Relaxed point defects in TaCu3S4 (P-43m)

Each is one defect in a periodic cell, named by the atoms that it adds and removes. Nearby atoms may have rearranged, and its site needn't be the most stable one. Unless it was free, the lattice is the bulk crystal's, which may come from another functional.

P in place of one S atom (Cu18PS23Ta6, charge -1), loosely relaxed in r2SCAN:
48
Lattice="-5.4918 -5.4918 5.4918 -5.4918 5.4918 5.4918 -5.4918 0 -10.9835" pbc="T T T"
S -6.834 -1.333 -9.633
Cu -5.43 0.04 -8.25
S -6.822 1.339 -6.827
Ta -10.974 -5.472 -5.474
Cu -10.926 -2.748 -5.453
Cu -8.241 0.027 -5.501
Ta -5.5 -0.01 -5.504
S -12.307 -1.31 -4.164
S -6.84 -1.339 -4.173
S -4.157 1.316 -4.16
S -9.651 1.359 -4.176
P -9.624 -4.129 -4.137
Cu -10.954 0.006 -2.762
Cu -5.498 -0.029 -2.754
S -12.298 1.335 -1.355
S -15.126 -1.334 -1.346
S -9.646 -1.339 -1.341
S -4.16 -1.34 -1.342
S -6.82 1.323 -1.341
S -9.65 4.15 -1.338
Cu -10.992 -2.757 0.008
Cu -5.482 -2.76 -0.007
Ta -10.987 -0.009 -0.015
Cu -8.236 -0.01 -0.01
Ta -5.485 -0.009 -0.006
Cu -2.741 -0.018 -0.014
Cu -13.742 0.072 0.025
Cu -10.981 2.731 -0.008
Cu -5.484 2.732 0
Cu -8.243 5.47 -0.008
S -12.326 -1.327 1.319
S -6.824 -1.337 1.325
S -9.648 1.318 1.333
S -4.156 1.319 1.324
S -6.828 4.149 1.331
Cu -10.982 -0.029 2.743
Cu -5.501 -0.005 2.742
S -6.841 -4.138 4.148
S -4.156 -1.305 4.15
S -6.846 1.336 4.139
S -9.644 -1.332 4.166
S -12.312 1.313 4.159
Ta -10.986 -0.007 5.501
Cu -8.243 0.011 5.5
Ta -5.498 0.018 5.481
Cu -5.521 2.763 5.466
S -9.662 1.327 6.834
Cu -11.005 -0.02 8.252

P in place of one S atom (Cu18PS23Ta6, atomic moments summing to 0.8 μB), loosely relaxed in r2SCAN:
48
Lattice="-5.4918 -5.4918 5.4918 -5.4918 5.4918 5.4918 -5.4918 0 -10.9835" pbc="T T T"
Cu -5.49 0.101 -8.252
S -9.618 4.129 -6.852
S -9.663 -1.345 -6.801
S -6.861 1.338 -6.797
Cu -8.246 -0.014 -5.473
Ta -5.501 0.01 -5.489
Ta -10.964 5.456 -5.506
Cu -10.991 -2.754 -5.432
S -6.813 -1.347 -4.166
S -9.644 1.339 -4.163
S -4.164 1.337 -4.158
P -9.61 -4.154 -4.147
S -12.31 4.144 -4.147
Cu -10.954 -0.008 -2.755
Cu -5.483 -0.02 -2.747
S -12.293 1.332 -1.36
S -9.656 4.209 -1.368
S -9.642 -1.342 -1.333
S -4.149 -1.337 -1.338
S -6.815 1.325 -1.342
Cu -8.247 -5.48 -0.011
Cu -5.476 -2.756 -0.007
Cu -11.005 -2.741 0.011
Ta -10.974 0.001 -0.015
Cu -8.229 -0.005 -0.012
Ta -5.486 -0.009 -0.005
Cu -2.74 -0.019 0.008
Cu -13.741 0.08 0.009
Cu -10.963 2.75 -0.037
Cu -5.483 2.734 0.002
S -12.329 -1.302 1.319
S -6.827 -1.341 1.324
S -9.641 1.335 1.314
S -4.155 1.313 1.338
S -6.843 4.158 1.319
Cu -10.976 0 2.738
Cu -5.502 -0.025 2.748
S -6.831 1.327 4.142
S -6.816 -4.181 4.16
S -9.648 -1.328 4.158
S -12.312 1.335 4.152
Ta -10.99 -0.001 5.49
Cu -8.245 0.02 5.483
Ta -5.499 0.014 5.497
Cu -5.501 2.737 5.46
S -6.843 -1.306 6.83
S -9.654 1.324 6.83
Cu -10.988 -0.04 8.23

P in place of one S atom (Cu36PS47Ta12, charge +1, atomic moments summing to 1.6 μB), relaxed in r2SCAN:
96
Lattice="5.4918 10.9835 5.4918 5.4918 5.4918 -10.9835 -5.4918 10.9835 -5.4918" pbc="T T T"
Cu 0.045 16.511 -13.729
S 1.339 15.159 -12.31
S 4.162 23.296 -12.311
Cu 2.747 10.974 -10.995
Cu 0.005 13.724 -10.99
Ta 0.008 16.48 -10.965
Cu 2.748 16.493 -10.977
Cu 2.745 21.968 -10.979
Ta 5.492 21.958 -10.981
Cu 5.487 24.696 -10.977
S 4.171 9.657 -9.652
S 1.33 12.307 -9.651
S -1.329 15.135 -9.655
S 4.156 15.149 -9.65
S 6.826 12.333 -9.646
S 1.333 17.816 -9.636
S 6.825 17.809 -9.648
S 4.156 20.632 -9.649
S 6.822 23.294 -9.648
Cu -0.004 10.964 -8.234
Cu 5.501 10.981 -8.235
Cu -0.004 16.465 -8.231
Cu 5.488 16.471 -8.236
Cu 5.484 21.957 -8.238
S 4.17 6.824 -6.811
S 1.328 9.646 -6.818
S 6.833 9.655 -6.823
S -1.321 12.319 -6.82
S 4.163 12.313 -6.825
S 1.331 15.143 -6.822
S 6.82 15.145 -6.823
S 4.155 17.806 -6.824
S 9.646 17.815 -6.819
S 1.334 20.631 -6.826
S 6.82 20.632 -6.831
S 4.158 23.296 -6.821
Cu 2.748 5.475 -5.499
Cu -0.009 8.236 -5.49
Cu 5.503 8.241 -5.488
Cu -2.753 11.005 -5.489
Ta 0.014 10.991 -5.483
Cu 2.748 10.983 -5.495
Ta 5.495 10.983 -5.49
Cu 0.003 13.735 -5.482
Cu 5.489 13.726 -5.492
Ta 0.001 16.477 -5.487
Cu 2.742 16.472 -5.494
Ta 5.483 16.473 -5.49
Cu 8.22 16.478 -5.488
Ta 10.962 16.457 -5.508
Cu 0 19.219 -5.493
Cu 5.487 19.216 -5.501
Cu 2.744 21.961 -5.495
Ta 5.489 21.96 -5.493
S 1.333 6.819 -4.165
S -1.337 9.667 -4.16
S 4.158 9.65 -4.162
S 1.341 12.325 -4.155
S 6.821 12.316 -4.155
S 4.152 15.138 -4.159
S 9.644 15.144 -4.154
S -1.336 15.15 -4.153
S 1.334 17.809 -4.158
S 6.812 17.809 -4.156
S 4.156 20.627 -4.163
P -4.134 12.322 -4.145
Cu -0.006 5.48 -2.745
Cu 0 10.989 -2.744
Cu 5.49 10.97 -2.747
Cu 0.002 16.469 -2.744
Cu 5.485 16.46 -2.747
S 1.335 4.168 -1.319
S -1.331 6.827 -1.331
S 4.161 6.825 -1.329
S 1.334 9.658 -1.336
S -1.329 12.323 -1.327
S 4.161 12.317 -1.337
S 1.335 15.141 -1.333
S 6.819 15.134 -1.335
S 4.161 17.807 -1.336
S 1.321 20.629 -1.342
Cu 0.052 2.744 0.048
Ta 0.006 5.511 0.007
Cu 2.747 5.504 0.007
Cu -0.002 8.249 -0.005
Ta 0.003 10.987 0.003
Cu 2.746 10.991 -0.007
Ta 5.493 10.984 -0.007
Cu 0.002 13.726 0.002
Cu 5.483 13.727 -0.004
Cu 2.743 16.478 -0.008
Ta 5.49 16.471 -0.005
S 4.156 9.658 1.327
S 6.823 12.32 1.325
S 4.152 15.147 1.328
Cu 5.484 10.988 2.733
